Relaxed structures from a DFT study of the etch step ClF3(g) → ClF2 (on 3 Pd) + F (on 3 Pd) (ClF3 breaking its Cl-F bond) on bare Pd(111)

They can include metastable forms and reference structures, such as a clean host or a free molecule. Learned potentials proposed many of the starting structures, and made any amorphous part.

A slab (ClF3Pd64, net moment 27.5 μB), relaxed in r2SCAN+rVV10 with the first 32 atoms held:
68
Lattice="11.0037 0 0 -5.5019 9.5295 0 0 0 25" pbc="T T F"
Pd 0 1.589 6
Pd 2.751 1.589 6
Pd 5.503 1.589 6
Pd 8.254 1.589 6
Pd -1.375 3.971 6
Pd 1.375 3.971 6
Pd 4.127 3.971 6
Pd 6.878 3.971 6
Pd -2.751 6.354 6
Pd 0 6.354 6
Pd 2.751 6.354 6
Pd 5.503 6.354 6
Pd -4.127 8.736 6
Pd -1.376 8.736 6
Pd 1.375 8.736 6
Pd 4.127 8.736 6
Pd 1.375 0.794 8.246
Pd 4.127 0.794 8.246
Pd 6.878 0.794 8.246
Pd 9.629 0.794 8.246
Pd 0 3.177 8.246
Pd 2.751 3.177 8.246
Pd 5.503 3.177 8.246
Pd 8.254 3.177 8.246
Pd -1.375 5.559 8.246
Pd 1.375 5.559 8.246
Pd 4.127 5.559 8.246
Pd 6.878 5.559 8.246
Pd -2.751 7.942 8.246
Pd 0 7.942 8.246
Pd 2.751 7.942 8.246
Pd 5.503 7.942 8.246
Pd 8.278 0.014 10.53
Pd -1.375 2.383 10.457
Pd 1.378 2.401 10.493
Pd 4.131 2.385 10.454
Pd 6.882 2.385 10.46
Pd -2.752 4.781 10.489
Pd -0.014 4.754 10.491
Pd 2.751 4.761 10.455
Pd 5.523 4.778 10.535
Pd -4.127 7.147 10.47
Pd -1.358 7.14 10.495
Pd 4.11 7.14 10.488
Pd 1.374 7.15 10.452
Pd -5.487 9.52 10.488
Pd -2.752 9.526 10.465
Pd -0.011 9.524 10.484
Pd 8.246 1.539 12.734
Pd -0.008 1.583 12.701
Pd 2.763 1.587 12.712
Pd 5.5 1.599 12.704
Pd 1.391 3.904 12.731
Pd 4.103 3.932 12.71
Pd -1.334 3.968 12.709
Pd 6.82 3.972 12.739
Pd -2.765 6.305 12.724
Pd -0.021 6.38 12.713
Pd 2.766 6.356 12.692
Pd 1.363 8.741 12.709
Pd -4.144 8.787 12.722
Pd -1.326 8.784 12.737
Pd 5.47 6.306 12.751
Pd 4.082 8.748 12.757
F 8.216 3.154 14.242
F 1.376 5.535 14.239
F 4.991 7.666 14.345
Cl -2.675 7.923 14.536
